Relaxed structures from a DFT study of W at the (20-21)[1-210] symmetric tilt grain boundary in hcp Ru

They can include metastable forms and reference structures, such as a clean host or a free molecule. Learned potentials proposed many of the starting structures, and made any amorphous part.

A periodic cell (Ru131W), relaxed in r2SCAN with the first 18 atoms held:
132
Lattice="8.1123 0 0 -4.0562 8.8405 0 0 0 25.0707" pbc="T T T"
Ru 1.352 1.648 0
Ru 4.056 1.648 0
Ru 6.76 1.648 0
Ru -1.352 8.221 0
Ru 1.352 8.221 0
Ru 4.056 8.221 0
Ru -1.352 4.112 1.175
Ru 1.352 4.112 1.175
Ru 4.056 4.112 1.175
Ru -2.704 6.351 1.331
Ru 0 6.351 1.331
Ru 2.704 6.351 1.331
Ru -2.704 6.351 23.74
Ru 0 6.351 23.74
Ru 2.704 6.351 23.74
Ru -1.352 4.112 23.895
Ru 1.352 4.112 23.895
Ru 4.056 4.112 23.895
Ru 1.349 0.003 2.204
Ru 4.053 0.003 2.204
Ru 6.757 0.002 2.204
Ru 0 2.246 2.366
Ru 2.704 2.246 2.365
Ru 5.408 2.246 2.365
Ru -0.002 4.712 3.386
Ru 2.701 4.712 3.386
Ru 5.408 4.712 3.386
Ru -1.353 6.992 3.517
Ru 1.351 6.992 3.517
Ru 4.055 6.992 3.52
Ru -0.003 0.611 4.48
Ru 2.701 0.61 4.48
Ru 5.404 0.611 4.48
Ru 1.351 2.861 4.657
Ru 4.056 2.862 4.66
Ru 6.761 2.861 4.657
Ru -1.358 5.349 5.612
Ru 1.348 5.349 5.612
Ru 4.052 5.352 5.618
Ru -2.704 7.609 5.8
Ru 0 7.609 5.804
Ru 2.704 7.609 5.799
Ru 1.346 1.226 6.727
Ru 4.052 1.227 6.729
Ru 6.757 1.226 6.727
Ru 0 3.486 6.916
Ru 2.705 3.484 6.912
Ru 5.408 3.483 6.912
Ru -2.708 5.971 7.867
Ru -0.003 5.974 7.875
Ru 2.701 5.972 7.866
Ru -1.353 8.226 8.052
Ru 1.351 8.226 8.052
Ru 4.056 8.223 8.052
Ru -0.004 1.839 9.014
Ru 2.698 1.847 9.011
Ru 5.407 1.847 9.012
Ru -1.356 4.117 9.14
Ru 1.351 4.118 9.14
Ru 4.054 4.124 9.144
Ru -1.363 6.581 10.155
Ru 1.356 6.581 10.155
Ru 4.053 6.585 10.167
Ru -2.705 8.829 10.333
Ru -0.001 8.824 10.328
Ru 2.703 8.828 10.334
Ru 1.344 2.485 11.195
Ru 4.05 2.483 11.195
Ru 6.757 2.486 11.195
Ru -0.002 4.719 11.354
Ru 2.701 4.722 11.36
Ru 5.407 4.722 11.36
Ru -0.002 0.621 12.536
Ru 2.699 0.651 12.536
Ru 5.41 0.652 12.536
Ru -2.684 7.194 12.535
W -0.005 7.188 12.534
Ru 2.674 7.194 12.534
Ru 0 4.722 13.718
Ru 2.703 4.725 13.712
Ru 5.409 4.725 13.712
Ru 1.347 2.487 13.875
Ru 4.054 2.485 13.874
Ru 6.76 2.487 13.875
Ru -2.704 8.83 14.737
Ru 0 8.826 14.743
Ru 2.704 8.83 14.737
Ru -1.361 6.584 14.916
Ru 1.358 6.584 14.917
Ru 4.055 6.587 14.905
Ru -1.354 4.119 15.931
Ru 1.353 4.119 15.931
Ru 4.056 4.126 15.927
Ru -0.001 1.84 16.056
Ru 2.701 1.849 16.058
Ru 5.41 1.848 16.058
Ru -1.353 8.228 17.019
Ru 1.351 8.227 17.02
Ru 4.056 8.225 17.02
Ru -2.707 5.973 17.203
Ru -0.002 5.975 17.196
Ru 2.703 5.973 17.204
Ru 0.001 3.487 18.155
Ru 2.706 3.485 18.159
Ru 5.409 3.485 18.159
Ru 1.348 1.228 18.343
Ru 4.054 1.228 18.341
Ru 6.759 1.227 18.343
Ru -2.703 7.611 19.271
Ru 0.001 7.61 19.267
Ru 2.706 7.611 19.272
Ru -1.356 5.35 19.459
Ru 1.35 5.351 19.459
Ru 4.054 5.352 19.452
Ru 1.352 2.862 20.413
Ru 4.057 2.863 20.411
Ru 6.762 2.861 20.413
Ru -0.001 0.612 20.59
Ru 2.704 0.611 20.59
Ru 5.407 0.612 20.59
Ru -1.353 6.993 21.554
Ru 1.351 6.993 21.554
Ru 4.055 6.993 21.551
Ru -0.001 4.713 21.684
Ru 2.702 4.712 21.684
Ru 5.409 4.713 21.684
Ru -0.001 2.247 22.704
Ru 2.703 2.247 22.706
Ru 5.407 2.247 22.705
Ru 1.35 0.003 22.867
Ru 4.054 0.003 22.867
Ru 6.758 0.003 22.867

A periodic cell (Ru131W), relaxed in r2SCAN with the first 18 atoms held:
132
Lattice="8.1123 0 0 -4.0562 8.8405 0 0 0 25.0707" pbc="T T T"
Ru 1.352 1.648 0
Ru 4.056 1.648 0
Ru 6.76 1.648 0
Ru -1.352 8.221 0
Ru 1.352 8.221 0
Ru 4.056 8.221 0
Ru -1.352 4.112 1.175
Ru 1.352 4.112 1.175
Ru 4.056 4.112 1.175
Ru -2.704 6.351 1.331
Ru 0 6.351 1.331
Ru 2.704 6.351 1.331
Ru -2.704 6.351 23.74
Ru 0 6.351 23.74
Ru 2.704 6.351 23.74
Ru -1.352 4.112 23.895
Ru 1.352 4.112 23.895
Ru 4.056 4.112 23.895
Ru 1.35 0.003 2.202
Ru 4.053 0.004 2.208
Ru 6.756 0.003 2.202
Ru 0 2.248 2.367
Ru 2.704 2.247 2.363
Ru 5.407 2.247 2.363
Ru -0.002 4.715 3.388
Ru 2.703 4.713 3.387
Ru 5.406 4.713 3.386
Ru -1.352 6.992 3.516
Ru 1.351 6.992 3.516
Ru 4.055 6.993 3.52
Ru -0.004 0.612 4.481
Ru 2.7 0.61 4.475
Ru 5.405 0.61 4.475
Ru 1.352 2.863 4.659
Ru 4.056 2.861 4.66
Ru 6.759 2.863 4.659
Ru 4.052 5.35 5.617
Ru -1.361 5.357 5.613
Ru 1.353 5.357 5.613
Ru -2.703 7.609 5.803
Ru 0 7.61 5.802
Ru 2.704 7.608 5.803
Ru 1.357 1.227 6.727
Ru 4.052 1.224 6.734
Ru 6.748 1.227 6.727
Ru 0 3.493 6.907
Ru 2.702 3.484 6.917
Ru 5.411 3.485 6.918
Ru -2.704 5.976 7.869
Ru -0.003 5.968 7.876
Ru 2.698 5.976 7.868
Ru -1.354 8.224 8.057
Ru 1.352 8.225 8.057
Ru 4.055 8.219 8.051
W -0.004 1.846 9.024
Ru 2.708 1.844 9.01
Ru 5.397 1.844 9.011
Ru 4.054 4.127 9.146
Ru -1.359 4.134 9.154
Ru 1.355 4.134 9.155
Ru -1.35 6.588 10.17
Ru 1.343 6.588 10.17
Ru 4.053 6.604 10.164
Ru -2.698 8.83 10.341
Ru -0.001 8.832 10.336
Ru 2.696 8.83 10.341
Ru 1.354 2.491 11.228
Ru 4.05 2.491 11.209
Ru 6.746 2.491 11.229
Ru -0.002 4.715 11.366
Ru 2.706 4.734 11.359
Ru 5.402 4.734 11.359
Ru -0.002 0.613 12.541
Ru 2.706 0.611 12.546
Ru 5.403 0.611 12.545
Ru -2.708 7.182 12.546
Ru -0.005 7.181 12.538
Ru 2.699 7.182 12.547
Ru -0.001 4.721 13.72
Ru 2.701 4.719 13.716
Ru 5.409 4.718 13.716
Ru 1.348 2.48 13.88
Ru 4.052 2.482 13.872
Ru 6.756 2.48 13.879
Ru -2.704 8.829 14.746
Ru -0.001 8.828 14.748
Ru 2.702 8.829 14.746
Ru -1.354 6.585 14.908
Ru 1.35 6.585 14.909
Ru 4.054 6.584 14.906
Ru -1.354 4.121 15.93
Ru 1.352 4.121 15.93
Ru 4.055 4.12 15.929
Ru -0.002 1.84 16.058
Ru 2.702 1.84 16.061
Ru 5.406 1.84 16.06
Ru -1.354 8.221 17.022
Ru 1.351 8.222 17.023
Ru 4.055 8.221 17.021
Ru -2.707 5.971 17.2
Ru -0.003 5.971 17.201
Ru 2.701 5.971 17.2
Ru 0 3.483 18.157
Ru 2.704 3.483 18.157
Ru 5.408 3.483 18.157
Ru 1.349 1.224 18.344
Ru 4.053 1.224 18.344
Ru 6.757 1.224 18.344
Ru -2.704 7.607 19.27
Ru 0 7.607 19.27
Ru 2.704 7.607 19.27
Ru -1.355 5.348 19.457
Ru 1.349 5.348 19.457
Ru 4.053 5.348 19.456
Ru 1.352 2.859 20.413
Ru 4.056 2.86 20.413
Ru 6.76 2.86 20.413
Ru -0.002 0.61 20.591
Ru 2.702 0.609 20.591
Ru 5.407 0.609 20.591
Ru -1.353 6.991 21.554
Ru 1.351 6.991 21.554
Ru 4.055 6.991 21.554
Ru -0.001 4.712 21.683
Ru 2.703 4.711 21.683
Ru 5.407 4.711 21.684
Ru -0.001 2.245 22.705
Ru 2.703 2.246 22.705
Ru 5.407 2.246 22.705
Ru 1.35 0.002 22.867
Ru 4.054 0.002 22.867
Ru 6.758 0.002 22.867

A periodic cell (Ru131W), relaxed in r2SCAN with the first 18 atoms held:
132
Lattice="8.1123 0 0 -4.0562 8.8405 0 0 0 25.0707" pbc="T T T"
Ru 1.352 1.648 0
Ru 4.056 1.648 0
Ru 6.76 1.648 0
Ru -1.352 8.221 0
Ru 1.352 8.221 0
Ru 4.056 8.221 0
Ru -1.352 4.112 1.175
Ru 1.352 4.112 1.175
Ru 4.056 4.112 1.175
Ru -2.704 6.351 1.331
Ru 0 6.351 1.331
Ru 2.704 6.351 1.331
Ru -2.704 6.351 23.74
Ru 0 6.351 23.74
Ru 2.704 6.351 23.74
Ru -1.352 4.112 23.895
Ru 1.352 4.112 23.895
Ru 4.056 4.112 23.895
Ru 1.349 0 2.204
Ru 4.054 0 2.205
Ru 6.757 0.001 2.204
Ru 0 2.244 2.364
Ru 2.703 2.244 2.364
Ru 5.408 2.246 2.367
Ru -0.003 4.708 3.385
Ru 2.704 4.708 3.385
Ru 5.407 4.713 3.392
Ru -1.353 6.991 3.516
Ru 1.351 6.989 3.52
Ru 4.056 6.991 3.516
Ru -0.003 0.607 4.48
Ru 2.701 0.607 4.48
Ru 5.405 0.609 4.481
Ru 1.352 2.856 4.659
Ru 4.057 2.856 4.655
Ru 6.76 2.856 4.655
Ru -1.357 5.342 5.609
Ru 1.348 5.345 5.615
Ru 4.053 5.342 5.608
Ru -2.704 7.603 5.803
Ru 0 7.604 5.803
Ru 2.704 7.604 5.802
Ru 1.348 1.219 6.732
Ru 4.048 1.223 6.727
Ru 6.761 1.223 6.727
Ru -0.002 3.478 6.915
Ru 2.706 3.478 6.915
Ru 5.409 3.478 6.916
Ru -2.707 5.962 7.875
Ru -0.013 5.962 7.868
Ru 2.711 5.962 7.868
Ru -1.352 8.212 8.055
Ru 1.352 8.211 8.052
Ru 4.055 8.211 8.055
Ru -0.006 1.834 9.007
Ru 2.703 1.834 9.007
Ru 5.404 1.826 9.018
Ru -1.351 4.115 9.145
Ru 1.35 4.109 9.132
Ru 4.052 4.114 9.145
Ru -1.362 6.57 10.162
W 1.348 6.582 10.191
Ru 4.059 6.57 10.163
Ru -2.706 8.826 10.331
Ru -0.008 8.833 10.336
Ru 2.71 8.834 10.336
Ru 1.346 2.483 11.194
Ru 4.052 2.471 11.202
Ru 6.752 2.47 11.202
Ru -0.008 4.698 11.378
Ru 2.709 4.699 11.379
Ru 5.406 4.707 11.364
Ru 0.004 0.62 12.541
Ru 2.696 0.62 12.542
Ru 5.406 0.61 12.542
Ru -2.709 7.188 12.533
Ru -0.012 7.194 12.555
Ru 2.707 7.194 12.555
Ru -0.001 4.741 13.732
Ru 2.702 4.741 13.732
Ru 5.407 4.737 13.717
Ru 1.348 2.491 13.866
Ru 4.051 2.492 13.864
Ru 6.757 2.492 13.864
Ru 1.351 0.004 14.749
Ru 4.054 0.005 14.749
Ru 6.76 0.005 14.749
Ru -1.357 6.6 14.915
Ru 1.35 6.609 14.909
Ru 4.057 6.6 14.915
Ru -1.354 4.128 15.926
Ru 1.35 4.133 15.927
Ru 4.055 4.128 15.927
Ru -0.002 1.851 16.058
Ru 2.701 1.851 16.058
Ru 5.406 1.855 16.057
Ru -1.354 8.233 17.025
Ru 1.35 8.232 17.022
Ru 4.055 8.232 17.025
Ru -2.707 5.981 17.2
Ru -0.004 5.981 17.203
Ru 2.702 5.981 17.203
Ru 0 3.492 18.157
Ru 2.704 3.492 18.157
Ru 5.409 3.492 18.157
Ru 1.348 1.234 18.343
Ru 4.053 1.233 18.344
Ru 6.756 1.233 18.344
Ru -2.704 7.614 19.27
Ru 0 7.614 19.271
Ru 2.704 7.614 19.271
Ru -1.355 5.354 19.457
Ru 1.349 5.354 19.457
Ru 4.053 5.354 19.457
Ru 1.352 2.865 20.413
Ru 4.056 2.865 20.413
Ru 6.76 2.865 20.413
Ru -0.001 0.615 20.591
Ru 2.703 0.615 20.591
Ru 5.407 0.615 20.591
Ru -1.353 6.995 21.554
Ru 1.351 6.995 21.554
Ru 4.055 6.995 21.554
Ru -0.001 4.715 21.684
Ru 2.703 4.715 21.683
Ru 5.407 4.715 21.684
Ru -0.001 2.248 22.704
Ru 2.703 2.248 22.704
Ru 5.407 2.248 22.705
Ru 1.35 0.004 22.867
Ru 4.054 0.004 22.868
Ru 6.758 0.004 22.868

A periodic cell (Ru131W), relaxed in r2SCAN with the first 18 atoms held:
132
Lattice="8.1123 0 0 -4.0562 8.8405 0 0 0 25.0707" pbc="T T T"
Ru 1.352 1.648 0
Ru 4.056 1.648 0
Ru 6.76 1.648 0
Ru -1.352 8.221 0
Ru 1.352 8.221 0
Ru 4.056 8.221 0
Ru -1.352 4.112 1.175
Ru 1.352 4.112 1.175
Ru 4.056 4.112 1.175
Ru -2.704 6.351 1.331
Ru 0 6.351 1.331
Ru 2.704 6.351 1.331
Ru -2.704 6.351 23.74
Ru 0 6.351 23.74
Ru 2.704 6.351 23.74
Ru -1.352 4.112 23.895
Ru 1.352 4.112 23.895
Ru 4.056 4.112 23.895
Ru 1.348 0.003 2.205
Ru 4.054 0.003 2.204
Ru 6.759 0.003 2.205
Ru 0 2.248 2.366
Ru 2.704 2.246 2.366
Ru 5.408 2.246 2.365
Ru -0.001 4.713 3.387
Ru 2.704 4.712 3.387
Ru 5.406 4.713 3.387
Ru -1.352 6.992 3.516
Ru 1.352 6.992 3.516
Ru 4.056 6.995 3.524
Ru -0.003 0.613 4.479
Ru 2.7 0.612 4.48
Ru 5.406 0.612 4.48
Ru 1.351 2.862 4.657
Ru 4.056 2.861 4.66
Ru 6.761 2.862 4.657
Ru 4.052 5.35 5.613
Ru -1.356 5.351 5.613
Ru 1.348 5.351 5.612
Ru -2.708 7.607 5.795
Ru 0 7.61 5.804
Ru 2.709 7.607 5.795
Ru 1.346 1.228 6.73
Ru 4.052 1.228 6.73
Ru 6.758 1.229 6.73
Ru 0.001 3.489 6.918
Ru 2.708 3.49 6.91
Ru 5.405 3.49 6.91
Ru -2.708 5.97 7.874
Ru -0.003 5.974 7.873
Ru 2.703 5.971 7.874
Ru -1.348 8.222 8.043
Ru 1.348 8.222 8.044
Ru 4.056 8.217 8.058
Ru -0.004 1.847 9.017
Ru 2.696 1.847 9.01
Ru 5.41 1.847 9.011
Ru -1.348 4.122 9.145
Ru 1.345 4.122 9.146
Ru 4.054 4.109 9.153
Ru -1.357 6.576 10.162
Ru 1.352 6.576 10.163
Ru 4.053 6.583 10.168
Ru -2.716 8.834 10.342
W 0 8.828 10.338
Ru 2.716 8.833 10.342
Ru 1.349 2.48 11.208
Ru 4.05 2.49 11.214
Ru 6.752 2.48 11.208
Ru -0.001 4.722 11.358
Ru 2.697 4.728 11.365
Ru 5.413 4.728 11.365
Ru -0.001 0.616 12.548
Ru 2.696 0.616 12.549
Ru 5.412 0.616 12.549
Ru -2.706 7.191 12.541
Ru -0.005 7.168 12.535
Ru 2.697 7.191 12.541
Ru -0.002 4.718 13.718
Ru 2.702 4.725 13.713
Ru 5.408 4.725 13.713
Ru 1.349 2.488 13.873
Ru 4.052 2.482 13.872
Ru 6.756 2.488 13.872
Ru -0.001 8.828 14.744
Ru -2.707 8.829 14.754
Ru 2.704 8.828 14.753
Ru -1.357 6.587 14.913
Ru 1.352 6.587 14.913
Ru 4.054 6.587 14.905
Ru -1.355 4.122 15.93
Ru 1.351 4.122 15.93
Ru 4.055 4.121 15.926
Ru -0.002 1.843 16.059
Ru 2.703 1.843 16.059
Ru 5.406 1.843 16.06
Ru -1.353 8.224 17.025
Ru 1.349 8.224 17.025
Ru 4.055 8.224 17.02
Ru -2.707 5.973 17.2
Ru -0.003 5.973 17.201
Ru 2.701 5.973 17.2
Ru 0 3.485 18.156
Ru 2.705 3.486 18.156
Ru 5.408 3.485 18.157
Ru 1.349 1.226 18.344
Ru 4.053 1.225 18.343
Ru 6.757 1.226 18.343
Ru -2.704 7.608 19.271
Ru 0 7.608 19.271
Ru 2.704 7.608 19.27
Ru -1.355 5.349 19.457
Ru 1.349 5.349 19.457
Ru 4.053 5.349 19.456
Ru 1.352 2.861 20.413
Ru 4.056 2.86 20.413
Ru 6.76 2.86 20.413
Ru -0.002 0.61 20.59
Ru 2.702 0.611 20.591
Ru 5.406 0.611 20.591
Ru -1.354 6.992 21.554
Ru 1.351 6.992 21.554
Ru 4.055 6.992 21.554
Ru -0.001 4.712 21.683
Ru 2.703 4.712 21.683
Ru 5.407 4.712 21.683
Ru -0.001 2.247 22.705
Ru 2.703 2.246 22.705
Ru 5.407 2.246 22.705
Ru 1.35 0.003 22.867
Ru 4.054 0.003 22.867
Ru 6.758 0.003 22.867

A periodic cell (Ru131W), relaxed in r2SCAN with the first 18 atoms held:
132
Lattice="8.1123 0 0 -4.0562 8.8405 0 0 0 25.0707" pbc="T T T"
Ru 1.352 1.648 0
Ru 4.056 1.648 0
Ru 6.76 1.648 0
Ru -1.352 8.221 0
Ru 1.352 8.221 0
Ru 4.056 8.221 0
Ru -1.352 4.112 1.175
Ru 1.352 4.112 1.175
Ru 4.056 4.112 1.175
Ru -2.704 6.351 1.331
Ru 0 6.351 1.331
Ru 2.704 6.351 1.331
Ru -2.704 6.351 23.74
Ru 0 6.351 23.74
Ru 2.704 6.351 23.74
Ru -1.352 4.112 23.895
Ru 1.352 4.112 23.895
Ru 4.056 4.112 23.895
Ru 1.348 0.003 2.204
Ru 4.053 0.002 2.204
Ru 6.758 0.003 2.204
Ru 0 2.247 2.366
Ru 2.703 2.246 2.365
Ru 5.408 2.246 2.365
Ru -0.001 4.712 3.387
Ru 2.703 4.712 3.387
Ru 5.406 4.712 3.387
Ru -1.354 6.991 3.517
Ru 1.353 6.992 3.517
Ru 4.056 6.992 3.517
Ru -0.003 0.61 4.479
Ru 2.702 0.612 4.48
Ru 5.404 0.612 4.48
Ru 1.352 2.861 4.658
Ru 4.056 2.862 4.658
Ru 6.76 2.861 4.658
Ru -1.356 5.349 5.615
Ru 1.347 5.349 5.615
Ru 4.052 5.35 5.613
Ru -2.703 7.608 5.799
Ru 0 7.61 5.806
Ru 2.704 7.608 5.799
Ru 1.347 1.226 6.727
Ru 4.052 1.228 6.724
Ru 6.757 1.226 6.728
Ru 0 3.485 6.915
Ru 2.705 3.486 6.915
Ru 5.408 3.486 6.915
Ru -2.708 5.974 7.87
Ru -0.003 5.97 7.871
Ru 2.702 5.975 7.871
Ru -1.351 8.22 8.043
Ru 1.35 8.22 8.042
Ru 4.056 8.224 8.056
Ru -0.004 1.842 9.014
Ru 2.701 1.843 9.011
Ru 5.404 1.843 9.011
Ru -1.353 4.123 9.14
Ru 1.349 4.123 9.14
Ru 4.054 4.13 9.145
Ru -1.355 6.584 10.164
Ru 1.349 6.584 10.164
Ru 4.053 6.592 10.176
Ru -2.706 8.827 10.323
Ru -0.001 8.833 10.326
Ru 2.705 8.828 10.323
Ru 1.344 2.485 11.193
Ru 4.05 2.485 11.199
Ru 6.757 2.485 11.193
Ru -0.002 4.719 11.361
Ru 2.703 4.723 11.359
Ru 5.406 4.723 11.359
W -0.002 0.609 12.536
Ru 2.763 0.622 12.536
Ru 5.345 0.622 12.536
Ru -2.692 7.188 12.534
Ru -0.005 7.189 12.534
Ru 2.683 7.186 12.535
Ru 0 4.721 13.711
Ru 2.704 4.726 13.713
Ru 5.407 4.726 13.713
Ru 1.346 2.485 13.877
Ru 4.053 2.486 13.87
Ru 6.759 2.485 13.877
Ru -2.706 8.828 14.748
Ru -0.001 8.834 14.744
Ru 2.705 8.828 14.748
Ru -1.354 6.585 14.908
Ru 1.35 6.585 14.908
Ru 4.054 6.594 14.896
Ru -1.352 4.123 15.931
Ru 1.35 4.123 15.93
Ru 4.056 4.131 15.925
Ru -0.002 1.843 16.056
Ru 2.703 1.844 16.059
Ru 5.405 1.843 16.059
Ru -1.351 8.221 17.029
Ru 1.35 8.221 17.029
Ru 4.055 8.225 17.016
Ru -2.707 5.976 17.2
Ru -0.002 5.972 17.2
Ru 2.703 5.976 17.2
Ru 0.001 3.486 18.156
Ru 2.705 3.487 18.155
Ru 5.409 3.487 18.156
Ru 1.349 1.226 18.343
Ru 4.053 1.228 18.346
Ru 6.758 1.226 18.343
Ru -2.703 7.609 19.272
Ru 0.001 7.611 19.265
Ru 2.705 7.609 19.272
Ru -1.354 5.35 19.456
Ru 1.349 5.349 19.456
Ru 4.053 5.351 19.457
Ru 1.353 2.861 20.412
Ru 4.056 2.862 20.413
Ru 6.76 2.861 20.412
Ru -0.001 0.611 20.591
Ru 2.704 0.612 20.59
Ru 5.406 0.612 20.59
Ru -1.354 6.992 21.555
Ru 1.352 6.992 21.555
Ru 4.055 6.993 21.554
Ru -0.001 4.713 21.683
Ru 2.704 4.712 21.683
Ru 5.407 4.712 21.683
Ru -0.001 2.247 22.704
Ru 2.703 2.246 22.705
Ru 5.408 2.246 22.705
Ru 1.349 0.003 22.867
Ru 4.054 0.002 22.867
Ru 6.759 0.003 22.867

A periodic cell (Ru131W), relaxed in r2SCAN with the first 18 atoms held:
132
Lattice="8.1123 0 0 -4.0562 8.8405 0 0 0 25.0707" pbc="T T T"
Ru 1.352 1.648 0
Ru 4.056 1.648 0
Ru 6.76 1.648 0
Ru -1.352 8.221 0
Ru 1.352 8.221 0
Ru 4.056 8.221 0
Ru -1.352 4.112 1.175
Ru 1.352 4.112 1.175
Ru 4.056 4.112 1.175
Ru -2.704 6.351 1.331
Ru 0 6.351 1.331
Ru 2.704 6.351 1.331
Ru -2.704 6.351 23.74
Ru 0 6.351 23.74
Ru 2.704 6.351 23.74
Ru -1.352 4.112 23.895
Ru 1.352 4.112 23.895
Ru 4.056 4.112 23.895
Ru 1.349 0.005 2.204
Ru 4.052 0.005 2.202
Ru 6.759 0.005 2.202
Ru 0 2.249 2.365
Ru 2.703 2.248 2.365
Ru 5.408 2.249 2.369
Ru -0.001 4.716 3.386
Ru 2.702 4.716 3.386
Ru 5.407 4.716 3.387
Ru -1.353 6.997 3.517
Ru 1.351 6.998 3.519
Ru 4.056 6.997 3.517
Ru -0.005 0.617 4.476
Ru 2.703 0.617 4.476
Ru 5.405 0.62 4.486
Ru 1.352 2.869 4.661
Ru 4.057 2.869 4.655
Ru 6.76 2.869 4.656
Ru -1.358 5.358 5.612
Ru 1.348 5.359 5.615
Ru 4.053 5.357 5.612
Ru -2.704 7.618 5.803
Ru 0 7.616 5.798
Ru 2.705 7.616 5.798
Ru 1.348 1.238 6.734
Ru 4.051 1.236 6.723
Ru 6.757 1.236 6.723
Ru -0.001 3.499 6.913
Ru 2.705 3.499 6.913
Ru 5.409 3.497 6.914
Ru -2.707 5.98 7.875
Ru -0.006 5.99 7.87
Ru 2.704 5.991 7.87
Ru 1.351 8.236 8.046
Ru -1.353 8.232 8.051
Ru 4.056 8.231 8.051
Ru 5.404 1.847 9.019
Ru -0.015 1.852 8.997
Ru 2.712 1.852 8.997
Ru 1.35 4.128 9.145
Ru -1.351 4.124 9.152
Ru 4.052 4.124 9.153
Ru -1.359 6.615 10.15
Ru 1.349 6.604 10.151
Ru 4.056 6.615 10.15
Ru 1.351 0.022 10.325
Ru 4.052 0.012 10.334
Ru 6.763 0.012 10.334
Ru 4.042 2.491 11.21
Ru 6.763 2.491 11.209
W 1.346 2.52 11.257
Ru 5.406 4.745 11.342
Ru -0.016 4.773 11.343
Ru 2.716 4.773 11.343
Ru 5.406 0.611 12.539
Ru -2.709 7.19 12.533
Ru 0 7.182 12.547
Ru 2.695 7.182 12.548
Ru -0.014 0.601 12.552
Ru 2.716 0.601 12.552
Ru 0.003 4.701 13.704
Ru 2.7 4.702 13.704
Ru 5.408 4.708 13.699
Ru 1.349 2.465 13.898
Ru 4.049 2.47 13.874
Ru 6.761 2.47 13.874
Ru -2.705 8.819 14.75
Ru 0.003 8.819 14.754
Ru 2.701 8.819 14.754
Ru -1.353 6.569 14.899
Ru 1.35 6.569 14.904
Ru 4.054 6.569 14.899
Ru -1.353 4.115 15.927
Ru 1.351 4.111 15.935
Ru 4.055 4.114 15.928
Ru -0.005 1.829 16.075
Ru 2.706 1.829 16.076
Ru 5.407 1.837 16.054
Ru -1.354 8.21 17.023
Ru 1.351 8.213 17.019
Ru 4.056 8.21 17.022
Ru -2.707 5.962 17.198
Ru -0.003 5.964 17.2
Ru 2.702 5.964 17.2
Ru 0 3.478 18.159
Ru 2.705 3.478 18.159
Ru 5.409 3.476 18.155
Ru 1.349 1.216 18.344
Ru 4.052 1.216 18.344
Ru 6.759 1.216 18.345
Ru -2.703 7.601 19.27
Ru 0.001 7.601 19.272
Ru 2.704 7.601 19.272
Ru -1.356 5.342 19.456
Ru 1.349 5.344 19.457
Ru 4.054 5.342 19.456
Ru 1.352 2.855 20.413
Ru 4.057 2.855 20.413
Ru 6.76 2.855 20.414
Ru -0.002 0.605 20.592
Ru 2.703 0.605 20.592
Ru 5.407 0.605 20.593
Ru -1.353 6.988 21.554
Ru 1.351 6.988 21.555
Ru 4.055 6.988 21.554
Ru -0.001 4.709 21.683
Ru 2.703 4.708 21.683
Ru 5.407 4.708 21.684
Ru -0.001 2.244 22.706
Ru 2.703 2.244 22.706
Ru 5.407 2.244 22.706
Ru 1.35 0 22.867
Ru 4.054 0.001 22.867
Ru 6.759 0 22.867
